Relaxed point defects in PbCd2S3 (P-3m1)

Each is one defect in a periodic cell, named by the atoms that it adds and removes. Nearby atoms may have rearranged, and its site needn't be the most stable one. Unless it was free, the lattice is the bulk crystal's, which may come from another functional.

One S vacancy (Cd18Pb9S26, charge +2), relaxed in r2SCAN+rVV10:
53
Lattice="-11.8495 0 0 -5.9247 -10.2619 0 -5.9247 3.4206 9.7294" pbc="T T T"
Pb -11.848 0.003 0.009
S -13.815 -7.972 1.743
S -9.877 -7.966 1.747
S -15.78 -4.57 1.84
S -11.847 -4.581 1.762
S -7.907 -4.571 1.838
S -5.924 -1.117 1.84
S -17.771 -8.074 1.944
S -13.762 -1.097 1.928
S -9.936 -1.097 1.93
Cd -15.661 -9.048 3.248
Cd -8.033 -9.05 3.248
Cd -11.848 -2.425 3.239
Cd -17.768 -5.709 3.313
Cd -13.822 -5.699 3.318
Cd -9.871 -5.695 3.322
Cd -15.801 -2.283 3.313
Cd -7.894 -2.282 3.314
Cd -5.922 1.145 3.32
S -11.851 -6.843 4.811
S -19.719 -6.9 4.862
S -15.822 -6.894 4.859
S -17.768 -3.426 4.913
S -13.792 -3.369 4.86
S -9.896 -3.375 4.86
S -15.757 -0.005 4.861
S -7.944 -0.004 4.861
Cd -13.815 -7.985 6.412
Cd -9.87 -7.987 6.41
Cd -15.792 -4.574 6.398
Cd -11.846 -4.557 6.41
Cd -7.897 -4.573 6.396
Cd -5.919 -1.151 6.4
Cd -17.767 -7.848 6.479
Cd -13.95 -1.222 6.472
Cd -9.736 -1.22 6.475
S -11.842 -2.196 7.782
S -13.754 1.084 7.791
S -9.929 1.091 7.794
S -13.835 -5.695 7.88
S -9.855 -5.697 7.879
S -5.917 1.106 7.878
S -17.771 -5.69 7.956
S -15.798 -2.301 7.975
S -7.887 -2.301 7.972
Pb -17.772 -3.424 9.727
Pb -13.792 -3.426 9.727
Pb -9.896 -3.424 9.722
Pb -15.785 0.019 9.725
Pb -11.84 -0.012 9.709
Pb -7.907 0.018 9.721
Pb -13.836 3.398 9.726
Pb -9.857 3.396 9.725

One Cd vacancy (Cd17Pb9S27, charge -2), loosely relaxed in r2SCAN+rVV10:
53
Lattice="-11.8495 0 0 -5.9247 -10.2619 0 -5.9247 3.4206 9.7294" pbc="T T T"
Pb -15.794 -6.84 0.007
Pb -7.9 -6.839 0.007
Pb -11.848 -0.018 0.009
S -17.775 -7.977 1.833
S -13.826 -8.022 1.792
S -9.875 -8.024 1.792
S -15.84 -4.537 1.789
S -7.86 -4.535 1.79
S -13.872 -1.11 1.795
S -9.829 -1.108 1.796
S -5.926 -1.135 1.793
S -11.852 -4.554 2.051
Cd -13.855 -5.714 3.33
Cd -9.846 -5.713 3.33
Cd -15.798 -2.28 3.312
Cd -11.85 -2.252 3.319
Cd -7.904 -2.277 3.312
Cd -5.927 1.149 3.312
Cd -17.774 -5.721 3.373
Cd -13.795 1.158 3.386
Cd -9.903 1.159 3.385
S -15.718 -6.804 4.806
S -7.981 -6.803 4.807
S -5.925 -3.404 4.838
S -11.848 -0.109 4.802
S -7.879 -0.015 4.85
S -3.973 -0.014 4.847
S -11.851 -6.899 4.938
S -13.875 -3.397 4.931
S -9.824 -3.394 4.93
Cd -13.859 -7.982 6.396
Cd -9.837 -7.983 6.396
Cd -15.808 -4.605 6.39
Cd -11.846 -4.566 6.371
Cd -7.889 -4.603 6.391
Cd -13.796 -1.114 6.394
Cd -9.896 -1.114 6.396
Cd -5.924 -1.14 6.416
S -13.802 -5.693 7.924
S -9.893 -5.696 7.924
S -17.772 -5.598 7.925
S -15.794 -2.284 7.904
S -11.847 -2.302 7.922
S -7.902 -2.284 7.904
S -13.918 1.083 7.931
S -9.775 1.085 7.928
S -5.924 1.148 7.912
Pb -11.845 0.04 9.643
Pb -19.724 -6.863 9.654
Pb -17.778 -3.429 9.7
Pb -15.784 0.008 9.701
Pb -7.917 0.005 9.7
Pb -9.9 3.394 9.652

One Pb vacancy (Cd18Pb8S27, charge -2), relaxed in r2SCAN+rVV10:
53
Lattice="-11.8495 0 0 -5.9247 -10.2619 0 -5.9247 3.4206 9.7294" pbc="T T T"
Pb -5.924 -3.415 0.018
Pb -9.927 -3.319 0
S -17.775 -7.969 1.849
S -13.813 -7.968 1.809
S -9.887 -7.969 1.808
S -15.784 -4.562 1.803
S -11.849 -4.555 1.814
S -7.917 -4.56 1.801
S -13.81 -1.131 1.832
S -9.89 -1.128 1.836
S -5.924 -1.13 1.807
Cd -17.775 -5.728 3.296
Cd -13.839 -5.687 3.325
Cd -9.86 -5.688 3.324
Cd -15.755 -2.252 3.292
Cd -7.944 -2.251 3.291
Cd -11.851 -2.237 3.275
Cd -13.795 1.128 3.271
Cd -9.904 1.13 3.271
Cd -5.925 1.135 3.32
S -11.85 -6.829 4.827
S -15.785 -6.867 4.869
S -7.916 -6.862 4.87
S -13.819 -3.417 4.861
S -9.885 -3.417 4.862
S -5.926 -3.418 4.86
S -11.849 -0.008 4.893
S -7.919 0.028 4.853
S -3.933 0.029 4.854
Cd -17.771 -7.973 6.405
Cd -15.752 -4.586 6.43
Cd -11.846 -4.599 6.45
Cd -7.943 -4.586 6.432
Cd -13.834 -1.147 6.399
Cd -9.858 -1.148 6.4
Cd -5.924 -1.109 6.425
Cd -13.794 -7.966 6.451
Cd -9.898 -7.966 6.453
S -17.77 -5.706 7.914
S -13.808 -5.707 7.887
S -9.887 -5.709 7.89
S -15.779 -2.275 7.919
S -11.846 -2.28 7.907
S -7.914 -2.278 7.918
S -13.808 1.132 7.912
S -9.884 1.131 7.913
S -5.922 1.133 7.872
Pb -13.765 -3.515 9.721
Pb -9.93 -3.514 9.721
Pb -17.776 -3.419 9.703
Pb -7.845 0.098 9.728
Pb -13.929 3.42 9.727
Pb -9.768 3.419 9.725

One interstitial S atom (Cd18Pb9S28, charge -2), relaxed in r2SCAN+rVV10:
55
Lattice="-11.8495 0 0 -5.9247 -10.2619 0 -5.9247 3.4206 9.7294" pbc="T T T"
Pb -17.759 -10.25 0.021
Pb -9.892 -10.248 0.022
Pb -13.825 -3.441 0.021
Pb -9.888 -3.417 0.003
Pb -5.909 -3.415 0.004
S -13.822 -7.997 1.27
S -17.804 -7.988 1.82
S -9.852 -7.987 1.821
S -7.902 -4.557 1.811
S -15.808 -4.535 1.837
S -11.843 -4.535 1.839
S -13.826 -1.146 1.812
S -9.898 -1.138 1.84
S -5.905 -1.141 1.84
Cd -9.822 -5.67 3.335
Cd -5.982 -5.669 3.332
Cd -13.824 -5.614 3.323
Cd -15.806 -2.284 3.346
Cd -11.846 -2.285 3.346
Cd -7.9 -2.319 3.336
Cd -9.971 1.13 3.343
Cd -5.84 1.129 3.346
Cd -13.829 1.157 3.336
S -13.832 -7.969 4.141
S -13.827 -3.429 4.828
S -11.867 -0.003 4.817
S -3.934 -0.003 4.814
S -7.904 -6.845 4.867
S -17.763 -3.414 4.869
S -9.887 -3.412 4.869
S -16.244 -6.62 5.033
S -11.416 -6.619 5.034
S -7.894 -0.488 5.065
Cd -13.821 -1.146 6.321
Cd -21.656 -7.985 6.424
Cd -17.844 -7.987 6.427
Cd -7.896 -4.565 6.372
Cd -15.835 -4.532 6.413
Cd -11.811 -4.529 6.415
Cd -17.738 -1.199 6.425
Cd -9.904 -1.196 6.424
Cd -7.897 2.252 6.608
S -15.723 -2.243 7.816
S -11.919 -2.245 7.819
S -13.824 1.043 7.827
S -13.824 -5.695 7.906
S -9.903 1.117 7.922
S -5.894 1.119 7.923
S -17.804 -5.683 7.986
S -9.84 -5.682 7.984
S -7.899 -2.327 7.977
Pb -17.767 -3.407 9.662
Pb -13.826 -3.428 9.707
Pb -9.876 -3.407 9.663
Pb -13.822 3.389 9.681

One interstitial Cd atom (Cd19Pb9S27, charge +2), loosely relaxed in r2SCAN+rVV10:
55
Lattice="-11.8495 0 0 -5.9247 -10.2619 0 -5.9247 3.4206 9.7294" pbc="T T T"
S -13.719 -7.916 1.729
S -9.98 -7.918 1.729
S -11.851 -4.685 1.745
S -17.771 -7.922 1.801
S -15.801 -4.552 1.824
S -7.902 -4.553 1.822
S -13.831 -1.149 1.809
S -9.866 -1.146 1.801
S -5.927 -1.135 1.812
Cd -11.846 0.053 2.83
Cd -17.777 -5.672 3.319
Cd -13.83 -5.693 3.317
Cd -9.873 -5.692 3.318
Cd -11.855 -2.744 3.348
Cd -15.822 -2.293 3.316
Cd -7.884 -2.292 3.315
Cd -5.927 1.135 3.307
Cd -15.338 -8.869 3.384
Cd -8.36 -8.877 3.388
S -11.85 -6.859 4.87
S -15.805 -6.819 4.869
S -7.897 -6.819 4.868
S -17.778 -3.434 4.882
S -13.842 -3.433 4.864
S -9.862 -3.427 4.862
S -7.875 -0.039 4.86
S -3.982 -0.041 4.863
S -11.853 -0.001 5.24
Cd -17.772 -7.95 6.449
Cd -13.822 -7.986 6.419
Cd -9.874 -7.983 6.42
Cd -15.823 -4.552 6.402
Cd -11.847 -4.566 6.405
Cd -7.875 -4.551 6.402
Cd -13.852 -1.174 6.444
Cd -9.846 -1.173 6.443
Cd -5.927 -1.181 6.402
S -17.771 -5.73 7.876
S -13.85 -5.685 7.869
S -9.845 -5.683 7.868
S -15.779 -2.274 7.871
S -7.916 -2.274 7.87
S -5.922 1.103 7.871
S -13.871 1.158 7.946
S -9.825 1.155 7.944
S -11.846 -2.336 7.952
Pb -11.847 -6.846 9.39
Pb -17.78 -3.424 9.59
Pb -19.726 -6.845 9.706
Pb -13.829 -3.415 9.712
Pb -9.862 -3.414 9.71
Pb -15.778 -0.021 9.712
Pb -11.848 -0.005 9.717
Pb -7.923 -0.023 9.708
Pb -9.896 3.409 9.704

One interstitial Pb atom (Cd18Pb10S27, charge +2), loosely relaxed in r2SCAN+rVV10:
55
Lattice="-11.8495 0 0 -5.9247 -10.2619 0 -5.9247 3.4206 9.7294" pbc="T T T"
S -7.789 -4.389 1.715
S -4.062 -4.386 1.72
S -9.737 -0.966 1.694
S -2.114 -0.977 1.696
S -17.778 -7.897 1.786
S -13.832 -7.906 1.755
S -9.872 -7.916 1.75
S -11.846 -4.608 1.778
S -5.929 -1.007 1.762
Cd -9.469 -5.73 3.04
Cd -14.23 -5.721 3.056
Cd -11.853 -9.103 3.237
Pb -11.849 -1.926 3.199
Cd -15.786 -9.011 3.306
Cd -7.915 -9.015 3.307
Cd -17.775 -5.616 3.315
Cd -7.852 -2.175 3.285
Cd -4.001 -2.174 3.284
Cd -11.838 -4.814 4.345
S -15.797 -6.762 4.832
S -7.909 -6.754 4.832
S -5.922 -3.323 4.802
S -15.76 0.005 4.822
S -7.936 0.009 4.822
S -13.909 -3.406 4.881
S -9.787 -3.388 4.881
S -11.85 0.25 4.917
S -11.85 -7.156 4.952
Cd -13.859 -7.952 6.403
Cd -9.84 -7.952 6.402
Cd -17.774 -7.852 6.405
Cd -15.822 -4.472 6.376
Cd -7.877 -4.468 6.371
Cd -5.923 -1.066 6.371
Cd -13.858 -1.034 6.371
Cd -9.838 -1.037 6.372
Cd -11.856 -4.358 7.091
S -17.776 -5.599 7.779
S -13.864 -5.652 7.905
S -9.839 -5.646 7.898
S -15.792 -2.2 7.884
S -7.903 -2.201 7.886
S -11.851 -2.013 7.877
S -13.862 1.249 7.876
S -9.833 1.241 7.875
S -5.924 1.166 7.94
Pb -19.71 -6.741 9.65
Pb -15.84 -6.746 9.648
Pb -17.777 -3.352 9.63
Pb -11.851 -6.781 9.703
Pb -13.848 -3.314 9.725
Pb -9.85 -3.312 9.727
Pb -15.79 0.092 9.656
Pb -7.906 0.089 9.657
Pb -11.85 0.19 9.653

S in place of one Cd atom (Cd17Pb9S28, charge +2), loosely relaxed in r2SCAN+rVV10:
54
Lattice="-11.8495 0 0 -5.9247 -10.2619 0 -5.9247 3.4206 9.7294" pbc="T T T"
Pb -17.763 -10.24 0.024
Pb -15.807 -6.844 0.021
Pb -5.981 -3.458 0.048
Pb -13.81 -3.394 0.012
Pb -9.865 -10.241 0.054
S -11.974 -4.47 1.646
S -17.788 -7.957 1.849
S -13.812 -7.98 1.824
S -9.908 -7.981 1.764
S -7.943 -4.545 1.783
S -9.894 -1.13 1.826
S -5.912 -1.171 1.868
S -15.793 -4.656 2.002
S -13.742 -1.084 1.983
Cd -13.714 -5.634 3.207
Cd -11.841 -2.379 3.244
Cd -9.782 1.095 3.157
Cd -7.967 -9.032 3.323
Cd -9.868 -5.72 3.336
Cd -6.036 -5.694 3.34
Cd -15.793 -2.281 3.349
Cd -7.909 -2.279 3.331
Cd -5.927 1.139 3.323
S -8.02 -6.801 4.833
S -11.961 -6.729 4.775
S -9.971 -3.391 4.781
S -17.818 -3.494 4.928
S -13.87 -3.349 4.913
S -7.911 -0.005 4.88
S -3.989 0.071 4.902
S -16.024 -7.137 5.017
S -11.784 0.285 4.988
S -11.382 1.987 6.215
Cd -13.647 -7.982 6.371
Cd -11.864 -4.564 6.415
Cd -9.789 -1.3 6.378
Cd -13.868 -1.156 6.45
Cd -5.93 -1.133 6.393
Cd -19.683 -4.654 6.462
Cd -15.803 -4.49 6.468
Cd -15.691 2.253 6.469
S -10.043 1.209 7.628
S -13.869 -5.737 7.863
S -9.858 -5.713 7.87
S -11.823 -2.272 7.871
S -15.834 -2.245 7.936
S -7.899 -2.24 7.939
S -5.968 1.15 7.935
S -17.694 -5.721 7.983
S -13.78 1.062 7.966
Pb -17.771 -3.463 9.676
Pb -13.815 -3.439 9.707
Pb -15.755 0.032 9.678
Pb -13.781 3.394 9.682

S in place of one Cd atom (Cd17Pb9S28, charge +1, atomic moments summing to 0.7 μB), loosely relaxed in r2SCAN+rVV10:
54
Lattice="-11.8495 0 0 -5.9247 -10.2619 0 -5.9247 3.4206 9.7294" pbc="T T T"
Pb -15.812 -6.851 0.017
Pb -5.959 -3.453 0.037
Pb -11.849 -0.001 0.019
Pb -9.894 -10.225 0.053
Pb -13.811 -3.401 0.057
S -11.931 -4.388 1.747
S -9.914 -7.977 1.779
S -7.915 -4.557 1.757
S -5.932 -1.164 1.841
S -13.902 -1.111 1.82
S -9.82 -1.138 1.776
S -17.787 -7.988 1.852
S -13.845 -7.952 1.871
S -15.81 -4.677 1.954
Cd -13.699 -5.624 3.233
Cd -9.814 -5.745 3.345
Cd -6.021 -5.705 3.34
Cd -15.81 -2.302 3.337
Cd -11.84 -2.292 3.283
Cd -7.903 -2.284 3.33
Cd -9.885 1.06 3.265
Cd -5.936 1.134 3.312
Cd -13.807 1.149 3.379
S -11.907 -6.766 4.801
S -7.952 -6.838 4.839
S -9.863 -3.483 4.822
S -11.864 -0.212 4.752
S -13.912 -3.477 4.893
S -5.952 -3.438 4.864
S -7.915 0.007 4.871
S -3.986 0.056 4.887
S -15.979 -7.06 5.055
Cd -9.898 -1.232 6.328
S -17.218 -7.988 6.416
Cd -13.629 -7.989 6.377
Cd -11.863 -4.568 6.412
Cd -7.912 -4.583 6.412
Cd -5.941 -1.151 6.402
Cd -13.795 -1.128 6.393
Cd -15.694 2.249 6.443
Cd -15.801 -4.478 6.458
S -10.006 1.242 7.646
S -13.858 -5.754 7.892
S -9.89 -5.751 7.89
S -11.845 -2.307 7.903
S -15.798 -2.232 7.916
S -7.952 -2.229 7.91
S -5.958 1.122 7.941
S -17.762 -5.499 7.991
S -13.772 1.099 7.977
Pb -19.725 -6.842 9.696
Pb -17.785 -3.378 9.72
Pb -13.817 -3.441 9.71
Pb -15.728 0.034 9.667

S in place of one Pb atom (Cd18Pb8S28, charge +2), loosely relaxed in r2SCAN+rVV10:
54
Lattice="-11.8495 0 0 -5.9247 -10.2619 0 -5.9247 3.4206 9.7294" pbc="T T T"
Pb -11.847 -6.833 0.01
S -11.849 -0.19 0.63
S -13.456 -0.935 1.609
S -10.244 -0.935 1.609
S -13.835 -8.012 1.793
S -9.868 -8.002 1.796
S -15.746 -4.492 1.787
S -11.848 -4.499 1.794
S -7.949 -4.472 1.795
S -5.902 -1.217 1.782
S -17.779 -7.878 1.873
Cd -17.773 -5.674 3.331
Cd -13.82 -5.693 3.288
Cd -9.874 -5.692 3.286
Cd -5.926 1.13 3.29
Cd -19.762 -9.014 3.386
Cd -15.788 -9.016 3.386
Cd -15.943 -2.373 3.416
Cd -7.757 -2.379 3.415
Cd -11.848 -2.389 3.474
S -7.912 -0.099 4.734
S -11.852 -6.808 4.832
S -13.878 -3.38 4.809
S -9.843 -3.406 4.825
S -3.941 -0.068 4.754
S -11.846 -0.001 4.78
S -15.774 -6.845 4.894
S -7.92 -6.841 4.891
S -17.772 -3.571 4.997
Cd -17.771 -7.986 6.387
Cd -13.789 -7.917 6.45
Cd -9.896 -7.936 6.436
Cd -13.829 -1.148 6.376
Cd -9.865 -1.148 6.372
Cd -5.927 -1.096 6.415
Cd -15.723 -4.593 6.479
Cd -11.834 -4.635 6.461
Cd -7.969 -4.599 6.483
S -11.845 -2.323 7.818
S -5.921 1.141 7.812
S -13.834 -5.675 7.935
S -9.848 -5.701 7.946
S -15.811 -2.222 7.941
S -7.891 -2.227 7.94
S -13.822 1.115 7.854
S -9.862 1.118 7.851
S -17.771 -5.717 7.991
Pb -15.817 0.002 9.645
Pb -7.873 -0.001 9.644
Pb -19.749 -6.851 9.666
Pb -15.79 -6.84 9.662
Pb -13.784 -3.466 9.7
Pb -9.916 -3.476 9.702
Pb -11.847 -0.033 9.662

S in place of one Pb atom (Cd18Pb8S28, charge +1, atomic moments summing to 0.7 μB), loosely relaxed in r2SCAN+rVV10:
54
Lattice="-11.8495 0 0 -5.9247 -10.2619 0 -5.9247 3.4206 9.7294" pbc="T T T"
Pb -11.851 -6.832 0.009
S -11.848 -0.307 0.554
S -13.468 -0.928 1.635
S -10.231 -0.928 1.638
S -13.824 -7.996 1.799
S -9.874 -7.989 1.799
S -15.731 -4.467 1.796
S -11.848 -4.5 1.79
S -7.967 -4.449 1.803
S -5.902 -1.194 1.786
S -17.777 -7.809 1.923
Cd -17.772 -5.656 3.331
Cd -13.818 -5.693 3.295
Cd -9.879 -5.692 3.295
Cd -5.926 1.129 3.297
Cd -19.734 -9.011 3.358
Cd -15.815 -9.01 3.357
Cd -15.92 -2.367 3.408
Cd -7.776 -2.372 3.405
Cd -11.848 -2.373 3.46
S -7.941 -0.108 4.701
S -3.915 -0.079 4.719
S -11.852 -6.811 4.826
S -13.854 -3.39 4.824
S -9.863 -3.409 4.841
S -11.847 -0.007 4.817
S -15.746 -6.849 4.915
S -7.943 -6.842 4.911
S -17.773 -3.568 4.982
Cd -17.771 -7.985 6.385
Cd -13.794 -7.916 6.447
Cd -9.894 -7.935 6.433
Cd -13.824 -1.141 6.378
Cd -9.869 -1.141 6.377
Cd -5.927 -1.138 6.379
Cd -15.715 -4.601 6.489
Cd -11.835 -4.629 6.46
Cd -7.978 -4.609 6.494
S -5.926 1.093 7.717
S -11.845 -2.313 7.853
S -15.793 -2.241 7.924
S -7.906 -2.247 7.921
S -13.821 1.127 7.86
S -9.867 1.129 7.858
S -17.77 -5.725 7.98
S -13.811 -5.682 7.954
S -9.872 -5.707 7.964
Pb -15.825 0.013 9.632
Pb -7.872 0.006 9.632
Pb -19.75 -6.84 9.68
Pb -15.79 -6.837 9.674
Pb -13.772 -3.48 9.724
Pb -9.922 -3.487 9.726
Pb -11.844 -0.008 9.677

Cd in place of one S atom (Cd19Pb9S26, charge +4), relaxed in r2SCAN+rVV10:
54
Lattice="-11.8495 0 0 -5.9247 -10.2619 0 -5.9247 3.4206 9.7294" pbc="T T T"
Pb -11.839 -6.879 -0.001
Pb -9.855 -3.428 0.005
S -15.722 -4.564 1.701
S -13.779 -1.179 1.703
S -9.909 -1.107 1.739
S -13.873 -7.997 1.771
S -9.826 -8.015 1.778
S -11.821 -4.594 1.783
S -7.883 -4.597 1.754
S -5.919 -1.151 1.855
Cd -5.839 -5.031 3.228
Cd -13.789 -5.687 3.267
Cd -9.906 -5.689 3.267
Cd -15.784 -2.259 3.281
Cd -11.85 -2.305 3.254
Cd -7.927 -2.251 3.278
Cd -2.428 0.777 3.269
Cd -9.523 0.917 3.327
Cd -5.946 1.127 3.295
Cd -17.939 -7.806 3.638
S -11.903 0.135 4.65
S -15.874 -6.814 4.695
S -11.9 -6.896 4.796
S -8.035 -6.767 4.808
S -13.865 -3.378 4.79
S -9.886 -3.347 4.786
S -17.786 -3.284 5.016
S -15.894 -0.078 5.011
S -7.844 -0.06 4.979
Cd -11.849 -4.568 6.312
Cd -13.781 -7.996 6.374
Cd -9.884 -7.99 6.362
Cd -7.897 -4.558 6.356
Cd -15.797 -4.536 6.367
Cd -13.851 -1.186 6.391
Cd -9.843 -1.204 6.389
Cd -17.794 -1.124 6.56
Cd -11.808 2.237 6.669
S -17.756 -5.694 7.847
S -13.86 -5.726 7.767
S -9.853 -5.713 7.792
S -11.853 -2.251 7.773
S -9.805 1.075 7.829
S -13.834 1.094 7.853
S -15.704 -2.358 8.037
S -7.972 -2.391 8.012
S -5.878 1.257 7.99
Pb -19.735 -6.857 9.646
Pb -15.809 -6.865 9.636
Pb -11.844 -6.756 9.646
Pb -11.833 -0.006 9.631
Pb -13.78 -3.473 9.657
Pb -9.911 -3.466 9.666
Pb -19.698 -0.02 9.702

Cd in place of one S atom (Cd19Pb9S26, charge -2), relaxed in r2SCAN+rVV10:
54
Lattice="-11.8495 0 0 -5.9247 -10.2619 0 -5.9247 3.4206 9.7294" pbc="T T T"
Pb -5.927 -3.461 0.011
S -11.852 -4.564 1.785
S -15.604 -4.458 1.757
S -8.097 -4.466 1.758
S -13.82 -1.161 1.784
S -9.891 -1.141 1.793
S -5.933 -1.147 1.776
S -13.887 -8.038 1.862
S -9.848 -8.037 1.861
Cd -17.793 -7.872 1.983
Cd -13.842 -5.724 3.299
Cd -9.865 -5.726 3.299
Cd -5.92 -5.541 3.308
Cd -15.777 -2.269 3.283
Cd -11.855 -2.275 3.293
Cd -7.933 -2.273 3.282
Cd -5.934 1.152 3.305
Cd -13.86 1.064 3.438
Cd -9.848 1.068 3.451
S -11.853 -6.78 4.782
S -9.874 -3.423 4.847
S -5.926 -3.415 4.823
S -7.889 -0.059 4.829
S -3.96 -0.056 4.828
S -13.831 -3.42 4.853
S -11.844 -0.096 4.948
S -19.853 -6.869 4.978
S -15.691 -6.877 4.982
Cd -11.85 -4.583 6.331
Cd -17.775 -7.995 6.373
Cd -13.806 -7.995 6.406
Cd -9.891 -7.989 6.403
Cd -15.803 -4.562 6.385
Cd -7.902 -4.564 6.386
Cd -13.867 -1.156 6.405
Cd -9.834 -1.159 6.406
Cd -5.928 -1.14 6.428
S -5.923 1.172 7.733
S -11.853 -2.276 7.829
S -17.774 -5.716 7.883
S -13.816 -5.667 7.898
S -9.89 -5.665 7.901
S -15.856 -2.305 7.881
S -7.852 -2.31 7.875
S -13.774 1.108 7.928
S -9.927 1.11 7.931
Pb -13.708 -3.41 9.629
Pb -10.007 -3.403 9.646
Pb -19.769 -6.84 9.718
Pb -15.789 -6.842 9.722
Pb -11.859 -6.702 9.713
Pb -17.781 -3.41 9.698
Pb -15.84 0.03 9.7
Pb -7.865 0.029 9.698

Cd in place of one S atom (Cd19Pb9S26, charge -4), relaxed in r2SCAN+rVV10:
54
Lattice="-11.8495 0 0 -5.9247 -10.2619 0 -5.9247 3.4206 9.7294" pbc="T T T"
Pb -13.838 -10.246 0
Pb -9.869 -10.246 0.001
Pb -5.928 -3.471 -0.001
Pb -5.928 -10.135 0.087
Pb -7.727 -6.918 0.116
Pb -4.131 -6.92 0.118
S -13.667 -7.909 1.739
S -10.041 -7.911 1.741
S -13.86 -1.294 1.74
S -9.851 -1.298 1.736
S -15.635 -4.471 1.76
S -11.854 -4.535 1.759
S -8.073 -4.475 1.758
S -5.932 -1.153 1.77
Cd -17.778 -8.008 2.092
Cd -13.831 -5.712 3.299
Cd -9.88 -5.71 3.298
Cd -5.935 -5.612 3.305
Cd -15.788 -2.286 3.314
Cd -11.856 -2.251 3.295
Cd -7.922 -2.288 3.312
Cd -9.756 1.122 3.3
Cd -2.101 1.132 3.308
Cd -5.93 1.156 3.309
S -11.853 -6.773 4.81
S -13.791 -3.457 4.819
S -9.914 -3.454 4.82
S -5.929 -3.415 4.773
S -7.894 -0.001 4.78
S -3.964 0 4.781
S -15.676 -6.761 5.045
S -8.028 -6.759 5.043
S -11.853 -0.117 4.979
Cd -17.774 -7.979 6.308
Cd -13.811 -7.976 6.424
Cd -9.892 -7.975 6.424
Cd -15.755 -4.552 6.436
Cd -11.853 -4.571 6.385
Cd -7.951 -4.551 6.438
Cd -13.8 -1.163 6.415
Cd -9.903 -1.162 6.415
Cd -5.926 -1.149 6.402
S -15.783 -2.293 7.729
S -7.918 -2.293 7.728
S -5.926 1.145 7.727
S -17.777 -5.722 7.908
S -11.851 -2.303 7.907
S -13.765 1.159 7.932
S -9.937 1.157 7.933
S -13.778 -5.699 7.954
S -9.925 -5.699 7.954
Pb -17.779 -3.368 9.661
Pb -15.813 -0.019 9.68
Pb -7.896 -0.017 9.684

Cd in place of one S atom (Cd19Pb9S26, charge -1, atomic moments summing to 0.5 μB), relaxed in r2SCAN+rVV10:
54
Lattice="-11.8495 0 0 -5.9247 -10.2619 0 -5.9247 3.4206 9.7294" pbc="T T T"
S -13.899 -8.025 1.845
S -9.831 -8.024 1.846
S -11.853 -4.564 1.805
S -15.706 -4.502 1.797
S -7.997 -4.509 1.799
S -13.814 -1.125 1.794
S -9.897 -1.11 1.801
S -5.933 -1.143 1.781
Cd -17.793 -7.875 1.954
Cd -13.848 -5.721 3.302
Cd -9.859 -5.724 3.302
Cd -15.786 -2.27 3.28
Cd -11.855 -2.267 3.29
Cd -7.924 -2.274 3.279
Cd -5.933 1.152 3.287
Cd -17.772 -5.564 3.394
Cd -13.911 1.082 3.45
Cd -9.796 1.083 3.458
S -11.853 -6.816 4.796
S -13.83 -3.408 4.847
S -9.875 -3.411 4.841
S -7.871 -0.066 4.843
S -3.975 -0.063 4.843
S -5.925 -3.42 4.856
S -11.844 -0.022 4.879
S -15.687 -6.881 4.974
S -8.011 -6.873 4.976
Cd -11.85 -4.581 6.317
Cd -17.776 -7.994 6.379
Cd -13.797 -8.008 6.407
Cd -9.901 -8.002 6.407
Cd -15.801 -4.557 6.386
Cd -7.904 -4.558 6.388
Cd -13.861 -1.147 6.383
Cd -9.842 -1.149 6.384
Cd -5.928 -1.141 6.449
S -11.853 -2.262 7.8
S -5.924 1.155 7.807
S -17.775 -5.717 7.88
S -13.82 -5.667 7.883
S -9.887 -5.664 7.887
S -15.851 -2.293 7.904
S -7.859 -2.298 7.898
S -13.8 1.102 7.91
S -9.902 1.104 7.912
Pb -13.724 -3.422 9.57
Pb -9.99 -3.417 9.586
Pb -19.764 -6.843 9.714
Pb -15.795 -6.844 9.718
Pb -11.857 -6.728 9.672
Pb -17.782 -3.413 9.694
Pb -15.81 0.01 9.727
Pb -11.852 -0.017 9.72
Pb -7.894 0.009 9.728

Pb in place of one S atom (Cd18Pb10S26, charge -2), loosely relaxed in r2SCAN+rVV10:
54
Lattice="-11.8495 0 0 -5.9247 -10.2619 0 -5.9247 3.4206 9.7294" pbc="T T T"
Pb -5.928 -10.224 0.014
Pb -7.832 -6.863 0.015
Pb -4.023 -6.863 0.016
S -13.725 -7.934 1.764
S -9.983 -7.937 1.766
S -15.696 -4.487 1.778
S -11.854 -4.545 1.784
S -8.013 -4.489 1.777
S -9.858 -1.252 1.767
S -13.856 -1.25 1.77
S -5.932 -1.137 1.792
Pb -17.778 -7.995 2.145
Cd -13.832 -5.702 3.314
Cd -9.877 -5.703 3.313
Cd -5.933 -5.496 3.345
Cd -15.795 -2.28 3.322
Cd -11.856 -2.264 3.317
Cd -7.916 -2.28 3.32
Cd -5.93 1.158 3.315
Cd -9.68 1.049 3.351
Cd -2.176 1.053 3.357
S -11.853 -6.795 4.826
S -13.808 -3.443 4.844
S -9.897 -3.44 4.843
S -5.928 -3.397 4.815
S -7.871 -0.013 4.826
S -3.988 -0.013 4.827
S -15.696 -6.777 5.009
S -8.008 -6.777 5.007
S -11.853 -0.125 4.994
Cd -17.773 -7.987 6.334
Cd -13.815 -7.962 6.418
Cd -9.887 -7.962 6.418
Cd -15.765 -4.566 6.428
Cd -11.851 -4.57 6.375
Cd -7.938 -4.566 6.427
Cd -13.808 -1.166 6.424
Cd -9.894 -1.166 6.423
Cd -5.927 -1.146 6.463
S -15.797 -2.296 7.783
S -7.904 -2.297 7.783
S -5.926 1.149 7.774
S -17.776 -5.719 7.906
S -11.851 -2.316 7.941
S -13.797 1.148 7.919
S -9.903 1.145 7.92
S -13.78 -5.693 7.953
S -9.922 -5.693 7.953
Pb -19.756 -6.833 9.72
Pb -15.8 -6.833 9.721
Pb -17.777 -3.397 9.703
Pb -15.806 -0.011 9.705
Pb -11.852 -0.001 9.72
Pb -7.901 -0.011 9.708
